Relaxed surfaces of N9Nb2Ti7 (Fm-3m)

Miller indices refer to the conventional cell with roughly a = 12.8 Å. A slab's termination, or an adsorbate's site, needn't be the most stable one. Unless it was free, the lattice is the bulk crystal's, which may come from another functional.

A (100) slab (54 N, 12 Nb and 42 Ti atoms), relaxed in r2SCAN with the first 36 atoms held:
108
Lattice="9.0723 0 0 0 9.0723 0 0 0 25.5126" pbc="T T F"
N 0 0 11.707
N 3.084 0 11.707
N 5.988 0 11.707
Nb 1.529 1.529 11.707
Ti 4.536 1.506 11.707
Nb 7.543 1.529 11.707
N 0 3.084 11.707
N 3.053 3.053 11.707
N 6.019 3.053 11.707
Ti 1.506 4.536 11.707
Ti 4.536 4.536 11.707
Ti 7.566 4.536 11.707
N 0 5.988 11.707
N 3.053 6.019 11.707
N 6.019 6.019 11.707
Nb 1.529 7.543 11.707
Nb 7.543 7.543 11.707
Ti 4.536 7.566 11.707
N 4.536 1.511 13.847
N 1.511 4.536 13.847
N 4.536 4.536 13.805
N 7.562 4.536 13.847
N 4.536 7.562 13.847
Nb 0 0 13.87
Ti 3.031 0 13.851
Ti 6.041 0 13.851
N 1.542 1.542 13.888
N 7.53 1.542 13.888
Ti 0 3.031 13.851
Ti 3.021 3.021 13.85
Ti 6.051 3.021 13.85
Ti 0 6.041 13.851
Ti 3.021 6.051 13.85
Ti 6.051 6.051 13.85
N 1.542 7.53 13.888
N 7.53 7.53 13.888
N 0 0 7.317
N 3.037 0 7.428
N 6.035 0 7.428
N 0 3.037 7.428
N 2.998 2.998 7.37
N 6.074 2.998 7.37
N 0 6.035 7.428
N 2.998 6.074 7.37
N 6.074 6.074 7.37
Ti 1.523 1.523 7.554
Ti 4.536 1.504 7.582
Ti 7.549 1.523 7.554
Ti 1.504 4.536 7.582
Nb 4.536 4.536 7.563
Ti 7.568 4.536 7.582
Ti 1.523 7.549 7.554
Ti 7.549 7.549 7.554
Ti 4.536 7.568 7.582
Nb 0 0 9.537
N 1.55 1.55 9.515
N 7.522 1.55 9.515
N 1.55 7.522 9.515
N 7.522 7.522 9.515
Ti 3.019 0 9.6
Ti 6.053 0 9.6
N 4.536 1.505 9.567
Ti 0 3.019 9.6
Ti 3.047 3.047 9.566
Ti 6.025 3.047 9.566
N 1.505 4.536 9.567
N 4.536 4.536 9.62
N 7.568 4.536 9.567
Ti 3.047 6.025 9.566
Ti 6.025 6.025 9.566
Ti 0 6.053 9.6
N 4.536 7.568 9.567
Ti 1.515 1.515 15.946
Ti 7.557 1.515 15.946
N 2.995 2.995 15.946
N 6.077 2.995 15.946
N 2.995 6.077 15.946
N 6.077 6.077 15.946
Ti 1.515 7.557 15.946
Ti 7.557 7.557 15.946
N 0 0 16.041
N 3.024 0 15.986
N 6.048 0 15.986
Ti 4.536 1.51 15.969
N 0 3.024 15.986
Ti 1.51 4.536 15.969
Ti 7.563 4.536 15.969
N 0 6.048 15.986
Ti 4.536 7.563 15.969
Nb 4.536 4.536 16.104
Ti 0 0 17.974
Ti 3.027 0 17.97
Ti 6.045 0 17.97
Ti 0 3.027 17.97
Nb 3.046 3.046 18.006
Nb 6.027 3.046 18.006
Ti 0 6.045 17.97
Nb 3.046 6.027 18.006
Nb 6.027 6.027 18.006
N 1.495 1.495 18.139
N 7.577 1.495 18.139
N 1.495 7.577 18.139
N 7.577 7.577 18.139
N 4.536 1.455 18.198
N 1.455 4.536 18.198
N 7.617 4.536 18.198
N 4.536 7.617 18.198
N 4.536 4.536 18.514

A (100) slab (54 N, 12 Nb and 42 Ti atoms), relaxed in r2SCAN:
108
Lattice="9.0723 0 0 0 9.0723 0 0 0 25.5571" pbc="T T F"
N 1.547 1.547 7.262
N 7.525 1.547 7.262
N 1.547 7.525 7.262
N 7.525 7.525 7.262
N 4.536 1.517 7.434
N 1.517 4.536 7.434
N 4.536 4.536 7.426
N 7.555 4.536 7.434
N 4.536 7.555 7.434
Nb 0 0 7.526
Ti 3.02 0 7.562
Ti 6.052 0 7.562
Ti 0 3.02 7.562
Ti 3.013 3.013 7.564
Ti 6.059 3.013 7.564
Ti 0 6.052 7.562
Ti 3.013 6.059 7.564
Ti 6.059 6.059 7.564
Nb 1.528 1.528 9.525
Nb 7.544 1.528 9.525
Nb 1.528 7.544 9.525
Nb 7.544 7.544 9.525
N 0 0 9.613
N 3.087 0 9.574
N 5.985 0 9.574
Ti 4.536 1.516 9.605
N 0 3.087 9.574
N 3.056 3.056 9.554
N 6.016 3.056 9.554
Ti 1.516 4.536 9.605
Ti 4.536 4.536 9.628
Ti 7.556 4.536 9.605
N 0 5.985 9.574
N 3.056 6.016 9.554
N 6.016 6.016 9.554
Ti 4.536 7.556 9.605
Ti 3.032 0 11.71
Ti 6.04 0 11.71
N 4.536 1.512 11.735
Ti 0 3.032 11.71
Ti 3.015 3.015 11.685
Ti 6.057 3.015 11.685
N 1.512 4.536 11.735
N 4.536 4.536 11.672
N 7.561 4.536 11.735
Ti 0 6.04 11.71
Ti 3.015 6.057 11.685
Ti 6.057 6.057 11.685
N 4.536 7.561 11.735
Nb 0 0 11.806
N 1.536 1.536 11.75
N 7.537 1.536 11.75
N 1.536 7.537 11.75
N 7.537 7.537 11.75
N 3.025 0 13.823
N 6.048 0 13.823
Ti 4.536 1.504 13.848
N 0 3.025 13.823
N 3.001 3.001 13.807
N 6.072 3.001 13.807
Ti 1.504 4.536 13.848
Nb 4.536 4.536 13.751
Ti 7.569 4.536 13.848
N 0 6.048 13.823
N 3.001 6.072 13.807
N 6.072 6.072 13.807
Ti 4.536 7.569 13.848
N 0 0 13.885
Ti 1.521 1.521 13.872
Ti 7.551 1.521 13.872
Ti 1.521 7.551 13.872
Ti 7.551 7.551 13.872
Ti 0 0 15.929
N 4.536 4.536 15.945
Ti 3.02 0 15.952
Ti 6.052 0 15.952
N 4.536 1.449 15.983
N 1.48 1.48 16.003
N 7.592 1.48 16.003
Ti 0 3.02 15.952
Nb 3.008 3.008 16.032
Nb 6.064 3.008 16.032
N 1.449 4.536 15.983
N 7.623 4.536 15.983
Ti 0 6.052 15.952
Nb 3.008 6.064 16.032
Nb 6.064 6.064 16.032
N 1.48 7.592 16.003
N 4.536 7.623 15.983
N 7.592 7.592 16.003
Ti 1.523 1.523 17.993
Ti 4.536 1.516 17.995
Ti 7.55 1.523 17.993
Ti 1.516 4.536 17.995
Nb 4.536 4.536 18.031
Ti 7.556 4.536 17.995
Ti 1.523 7.55 17.993
Ti 7.55 7.55 17.993
Ti 4.536 7.556 17.995
N 0 0 18.131
N 3.019 0 18.123
N 6.054 0 18.123
N 0 3.019 18.123
N 0 6.054 18.123
N 2.989 2.989 18.295
N 6.084 2.989 18.295
N 2.989 6.084 18.295
N 6.084 6.084 18.295
